Relaxed crystal structures

Ca2NiPtP2 (Pmc21), relaxed in r2SCAN:
{"group": "Pmc2_1", "cell": {"a": 4.354, "b": 8.1, "c": 6.357}, "sites": [["Ca", "2a", 0, 0.0937, 0], ["Ca", "2a", 0, 0.3731, 0.4536], ["Ni", "2b", 0.5, 0.3394, 0.0763], ["Pt", "2b", 0.5, 0.1616, 0.6924], ["P", "2b", 0.5, 0.1259, 0.3121], ["P", "2b", 0.5, 0.4367, 0.7599]]}

Ca12Ni6Pt6BP12 (Pm), no spin, relaxed in r2SCAN:
{"group": "Pm", "cell": {"a": 6.516, "b": 13.116, "c": 8.069, "beta": 89.04}, "sites": [["Ca", "2c", 0, 0.1905, 0.0937], ["Ca", "2c", 0.495, 0.1638, 0.8855], ["Ca", "2c", 0.4772, 0.1638, 0.3772], ["Ca", "2c", 0.9742, 0.1652, 0.6223], ["Ca", "1b", 0.0087, 0.5, 0.088], ["Ca", "1b", 0.5083, 0.5, 0.9021], ["Ca", "1b", 0.4645, 0.5, 0.3733], ["Ca", "1b", 0.9629, 0.5, 0.6212], ["Ni", "1a", 0.1497, 0, 0.3779], ["Ni", "1a", 0.6335, 0, 0.6173], ["Pt", "1a", 0.7096, 0, 0.1255], ["Pt", "1a", 0.1446, 0, 0.9027], ["P", "1a", 0.3388, 0, 0.1465], ["P", "1a", 0.7953, 0, 0.8396], ["P", "1a", 0.8173, 0, 0.3976], ["P", "1a", 0.3041, 0, 0.6249], ["Ni", "2c", 0.0866, 0.3384, 0.3421], ["Ni", "2c", 0.5826, 0.3354, 0.654], ["Pt", "2c", 0.6929, 0.3391, 0.1575], ["Pt", "2c", 0.1994, 0.3357, 0.8374], ["P", "2c", 0.3231, 0.3358, 0.1253], ["P", "2c", 0.8152, 0.3352, 0.866], ["P", "2c", 0.7711, 0.3314, 0.4318], ["P", "2c", 0.2716, 0.3317, 0.5612], ["B", "1a", 0.0247, 0, 0.165]]}

Ca2NiPtP2 (Pmc21), relaxed in r2SCAN:
{"group": "Pmc2_1", "cell": {"a": 4.237, "b": 7.862, "c": 6.788}, "sites": [["Ca", "2a", 0, 0.129, -0.0016], ["Ca", "2a", 0, 0.3771, 0.5], ["Ni", "2b", 0.5, 0.3798, 0.1647], ["Pt", "2b", 0.5, 0.1264, 0.666], ["P", "2b", 0.5, 0.1388, 0.3217], ["P", "2b", 0.5, 0.3858, 0.8409]]}

Ca2NiPtP2 (Pmc21), relaxed in r2SCANh:
{"group": "Pmc2_1", "cell": {"a": 4.35, "b": 8.091, "c": 6.343}, "sites": [["Ca", "2a", 0, 0.0928, 0], ["Ca", "2a", 0, 0.3731, 0.4526], ["Ni", "2b", 0.5, 0.3383, 0.0731], ["Pt", "2b", 0.5, 0.1627, 0.6932], ["P", "2b", 0.5, 0.1255, 0.3125], ["P", "2b", 0.5, 0.4377, 0.7579]]}
